Relaxed structures from a DFT study of C on Si's site next to C on Si's site in Si3N4 (P63/m)

They can include metastable forms, forms that only their symmetry keeps from distorting, and reference structures, such as a clean host or a free molecule. Many lattices were held, and may come from another functional. Learned potentials proposed many of the starting structures, and made any amorphous part.

A supercell with the defect (2 C, 48 N and 34 Si atoms, charge -2), relaxed in r2SCAN:
84
Lattice="3.8027 -6.5865 -5.8122 3.8027 6.5865 -5.8122 7.6055 0 5.8122" pbc="T T T"
N 6.303 -1.932 -9.476
N 6.6 2.148 -9.457
N 10.06 -0.154 -9.315
Si 5.421 -1.542 -8.016
Si 10.045 -1.113 -8.008
Si 7.375 2.649 -7.987
Si 7.808 -2.725 -6.547
N 6.236 -1.987 -6.548
N 9.981 -0.196 -6.497
Si 5.164 1.116 -6.543
Si 9.807 1.527 -6.547
N 6.578 2.107 -6.542
C 6.245 4.916 -5.773
N 4.967 4.392 -5.186
N 7.482 4.37 -5.175
N 5.177 -4.717 -5.111
Si 3.625 -3.95 -5.103
N 3.811 -2.237 -5.108
N 8.591 -2.179 -5.075
N 11.398 -2.184 -5.077
Si 5.38 -1.542 -5.091
Si 13.004 -1.521 -5.09
Si 10.002 -1.15 -5.078
N 5.241 0.184 -5.094
N 12.802 0.21 -5.093
N 8.984 1.995 -5.071
Si 7.369 2.632 -5.087
N 2.54 -0.115 -3.776
N 3.833 2.272 -3.664
Si 4.14 3.979 -3.668
Si 6.015 -5.14 -3.616
N 7.592 -4.369 -3.635
N 10.38 -4.424 -3.637
Si 7.771 -2.67 -3.618
N 6.16 -1.993 -3.605
N 10.003 -0.199 -3.629
Si 5.135 1.142 -3.637
Si 12.787 1.157 -3.637
Si 9.831 1.538 -3.62
N 6.583 2.141 -3.625
N 11.428 2.235 -3.606
N 10.031 4.614 -3.63
N 5.175 -4.538 -2.171
Si 11.229 -3.963 -2.188
N 8.598 -2.161 -2.178
N 11.43 -2.231 -2.213
Si 5.276 -1.524 -2.162
Si 10.034 -1.179 -2.19
N 5.208 0.199 -2.177
N 12.807 0.183 -2.196
N 8.973 1.959 -2.176
Si 7.387 2.674 -2.179
N 4.857 4.392 -2.151
N 7.618 4.381 -2.159
Si 9.194 5.068 -2.177
N 3.653 -2.201 -2.099
C 2.435 -1.664 -1.497
N 10.006 -0.238 -0.765
Si 8.977 -5.42 -0.731
N 7.598 -4.373 -0.72
N 10.393 -4.424 -0.736
Si 7.786 -2.643 -0.711
N 6.176 -1.967 -0.719
N 2.46 -0.435 -0.73
Si 5.182 1.132 -0.725
Si 2.213 1.338 -0.734
Si 9.793 1.476 -0.716
N 3.779 2.132 -0.73
N 6.573 2.174 -0.724
N 11.386 2.153 -0.73
Si 11.612 3.863 -0.723
N 10.049 4.618 -0.726
N 8.63 -2.151 0.723
Si 5.307 -1.524 0.73
N 5.21 0.198 0.732
N 8.977 2.026 0.707
Si 7.389 2.68 0.727
Si 10.062 -1.122 0.763
Si 9.861 1.485 2.143
Si 7.895 -2.607 2.211
Si 5.143 1.153 2.181
N 5.228 0.209 3.643
N 8.994 1.883 3.635
N 8.741 -2.189 3.724

A supercell with the defect (2 C, 48 N and 34 Si atoms, charge -2), relaxed in HSE06:
84
Lattice="3.8027 -6.5865 -5.8122 3.8027 6.5865 -5.8122 7.6055 0 5.8122" pbc="T T T"
N 6.305 -1.934 -9.478
N 6.599 2.15 -9.457
N 10.067 -0.148 -9.308
Si 5.423 -1.545 -8.017
Si 10.048 -1.11 -8.005
Si 7.372 2.652 -7.986
Si 7.809 -2.728 -6.547
N 6.237 -1.988 -6.549
N 9.981 -0.195 -6.495
Si 5.163 1.114 -6.542
Si 9.806 1.529 -6.545
N 6.575 2.109 -6.543
C 6.242 4.915 -5.773
N 4.972 4.391 -5.189
N 7.477 4.371 -5.182
N 5.179 -4.719 -5.111
Si 3.626 -3.951 -5.104
N 3.812 -2.238 -5.111
N 8.592 -2.18 -5.075
N 11.398 -2.184 -5.077
Si 5.381 -1.543 -5.092
Si 13.005 -1.522 -5.091
Si 10.003 -1.149 -5.078
N 5.242 0.183 -5.094
N 12.803 0.21 -5.091
N 8.982 1.997 -5.069
Si 7.366 2.634 -5.088
N 2.548 -0.108 -3.785
N 3.835 2.276 -3.665
Si 4.145 3.981 -3.669
Si 6.016 -5.135 -3.612
N 7.592 -4.366 -3.633
N 10.379 -4.424 -3.638
Si 7.771 -2.668 -3.617
N 6.159 -1.992 -3.605
N 10.004 -0.198 -3.63
Si 5.132 1.14 -3.637
Si 12.787 1.157 -3.636
Si 9.83 1.54 -3.619
N 6.58 2.142 -3.626
N 11.428 2.236 -3.603
N 10.031 4.613 -3.63
N 5.173 -4.536 -2.168
Si 11.23 -3.964 -2.19
N 8.598 -2.16 -2.177
N 11.432 -2.232 -2.216
Si 5.272 -1.526 -2.162
Si 10.037 -1.179 -2.192
N 5.208 0.199 -2.176
N 12.808 0.182 -2.196
N 8.972 1.959 -2.175
Si 7.386 2.674 -2.18
N 4.858 4.394 -2.151
N 7.618 4.381 -2.158
Si 9.195 5.066 -2.177
N 3.646 -2.2 -2.096
C 2.429 -1.666 -1.497
N 10.007 -0.238 -0.768
Si 8.977 -5.42 -0.73
N 7.598 -4.372 -0.717
N 10.394 -4.425 -0.738
Si 7.786 -2.642 -0.71
N 6.175 -1.967 -0.72
N 2.451 -0.446 -0.73
Si 5.182 1.131 -0.724
Si 2.212 1.333 -0.734
Si 9.792 1.477 -0.715
N 3.778 2.128 -0.73
N 6.572 2.174 -0.725
N 11.385 2.151 -0.73
Si 11.614 3.859 -0.722
N 10.051 4.616 -0.727
N 8.631 -2.149 0.726
Si 5.304 -1.526 0.729
N 5.21 0.197 0.733
N 8.975 2.028 0.708
Si 7.387 2.681 0.727
Si 10.065 -1.12 0.76
Si 9.863 1.49 2.141
Si 7.896 -2.608 2.213
Si 5.141 1.152 2.182
N 5.228 0.208 3.644
N 8.996 1.881 3.635
N 8.745 -2.191 3.727

A supercell with the defect (2 C, 48 N and 34 Si atoms, charge -2), relaxed in PBEsol:
84
Lattice="3.8027 -6.5865 -5.8122 3.8027 6.5865 -5.8122 7.6055 0 5.8122" pbc="T T T"
N 6.316 -1.937 -9.477
N 6.586 2.146 -9.459
N 10.073 -0.157 -9.341
Si 5.43 -1.558 -8.017
Si 10.056 -1.1 -8.012
Si 7.36 2.654 -7.989
Si 7.825 -2.732 -6.547
N 6.247 -1.999 -6.549
N 9.986 -0.181 -6.502
Si 5.155 1.102 -6.545
Si 9.801 1.545 -6.548
N 6.564 2.108 -6.545
C 6.25 4.928 -5.765
N 4.986 4.4 -5.187
N 7.474 4.376 -5.178
N 5.169 -4.714 -5.114
Si 3.612 -3.951 -5.104
N 3.812 -2.239 -5.11
N 8.604 -2.176 -5.076
N 11.397 -2.184 -5.076
Si 5.389 -1.557 -5.092
Si 13.008 -1.534 -5.089
Si 10.01 -1.137 -5.08
N 5.244 0.17 -5.096
N 12.795 0.198 -5.093
N 8.974 2.01 -5.071
Si 7.35 2.637 -5.086
N 2.577 -0.11 -3.753
N 3.831 2.281 -3.667
Si 4.159 3.984 -3.671
Si 6.009 -5.132 -3.62
N 7.589 -4.369 -3.636
N 10.363 -4.427 -3.635
Si 7.785 -2.67 -3.617
N 6.167 -2.005 -3.604
N 10.01 -0.184 -3.629
Si 5.113 1.125 -3.638
Si 12.776 1.146 -3.637
Si 9.825 1.555 -3.619
N 6.563 2.138 -3.625
N 11.428 2.241 -3.602
N 10.039 4.601 -3.629
N 5.168 -4.528 -2.177
Si 11.216 -3.964 -2.188
N 8.611 -2.155 -2.177
N 11.433 -2.233 -2.216
Si 5.277 -1.542 -2.162
Si 10.047 -1.168 -2.191
N 5.213 0.185 -2.176
N 12.801 0.17 -2.197
N 8.961 1.966 -2.173
Si 7.368 2.675 -2.179
N 7.617 4.38 -2.157
Si 9.2 5.052 -2.177
N 3.645 -2.195 -2.101
N 4.873 4.396 -2.15
C 2.436 -1.653 -1.507
N 10.015 -0.229 -0.76
Si 8.966 -5.431 -0.73
N 7.598 -4.369 -0.717
N 10.379 -4.426 -0.737
Si 7.8 -2.64 -0.709
N 6.181 -1.981 -0.718
N 2.466 -0.433 -0.731
Si 5.175 1.117 -0.724
Si 2.209 1.338 -0.735
Si 9.785 1.486 -0.713
N 3.777 2.127 -0.731
N 6.558 2.174 -0.722
N 11.383 2.151 -0.73
Si 11.626 3.858 -0.721
N 10.059 4.609 -0.725
N 8.644 -2.14 0.727
Si 5.308 -1.543 0.731
N 5.212 0.183 0.733
N 8.966 2.03 0.714
Si 7.371 2.681 0.73
Si 10.077 -1.111 0.77
Si 9.859 1.497 2.147
Si 7.909 -2.606 2.216
Si 5.129 1.138 2.181
N 5.225 0.195 3.644
N 8.985 1.885 3.636
N 8.759 -2.181 3.725

A supercell with the defect (2 C, 48 N and 34 Si atoms, charge -2), relaxed in RPBE:
84
Lattice="3.8027 -6.5865 -5.8122 3.8027 6.5865 -5.8122 7.6055 0 5.8122" pbc="T T T"
N 6.315 -1.932 -9.477
N 6.591 2.142 -9.458
N 10.066 -0.162 -9.346
Si 5.429 -1.555 -8.017
Si 10.053 -1.1 -8.014
Si 7.364 2.651 -7.989
Si 7.822 -2.729 -6.547
N 6.246 -1.995 -6.549
N 9.981 -0.184 -6.502
Si 5.157 1.105 -6.544
Si 9.802 1.541 -6.548
N 6.572 2.101 -6.544
C 6.249 4.928 -5.766
N 4.976 4.409 -5.183
N 7.478 4.374 -5.169
N 5.168 -4.72 -5.113
Si 3.615 -3.953 -5.104
N 3.811 -2.24 -5.11
N 8.6 -2.173 -5.076
N 11.397 -2.185 -5.076
Si 5.388 -1.555 -5.092
Si 13.008 -1.531 -5.089
Si 10.008 -1.139 -5.08
N 5.247 0.172 -5.096
N 12.797 0.2 -5.092
N 8.976 2.005 -5.071
Si 7.355 2.633 -5.085
N 2.567 -0.118 -3.747
N 3.83 2.279 -3.665
Si 4.154 3.985 -3.669
Si 6.01 -5.138 -3.62
N 7.589 -4.37 -3.636
N 10.367 -4.43 -3.635
Si 7.783 -2.669 -3.618
N 6.168 -2.001 -3.605
N 10.006 -0.186 -3.629
Si 5.117 1.127 -3.637
Si 12.778 1.148 -3.637
Si 9.826 1.552 -3.619
N 6.569 2.133 -3.625
N 11.428 2.241 -3.603
N 10.039 4.606 -3.63
N 5.17 -4.532 -2.177
Si 11.218 -3.966 -2.189
N 8.607 -2.152 -2.177
N 11.432 -2.234 -2.216
Si 5.28 -1.54 -2.162
Si 10.045 -1.169 -2.191
N 5.216 0.187 -2.176
N 12.804 0.172 -2.197
N 8.962 1.962 -2.173
Si 7.371 2.673 -2.179
N 7.616 4.38 -2.158
Si 9.199 5.055 -2.177
N 3.648 -2.197 -2.108
N 4.868 4.398 -2.15
C 2.436 -1.652 -1.504
N 10.012 -0.23 -0.76
Si 8.969 -5.43 -0.73
N 7.599 -4.369 -0.717
N 10.382 -4.428 -0.737
Si 7.799 -2.638 -0.709
N 6.183 -1.976 -0.719
N 2.468 -0.426 -0.73
Si 5.176 1.119 -0.724
Si 2.208 1.34 -0.735
Si 9.786 1.485 -0.713
N 3.777 2.129 -0.731
N 6.562 2.17 -0.722
N 11.385 2.155 -0.73
Si 11.623 3.865 -0.722
N 10.057 4.614 -0.725
N 8.639 -2.136 0.726
Si 5.31 -1.539 0.732
N 5.216 0.185 0.733
N 8.967 2.025 0.714
Si 7.374 2.679 0.73
Si 10.074 -1.11 0.77
Si 9.858 1.489 2.146
Si 7.906 -2.602 2.214
Si 5.133 1.14 2.181
N 5.229 0.197 3.644
N 8.983 1.878 3.635
N 8.747 -2.169 3.721
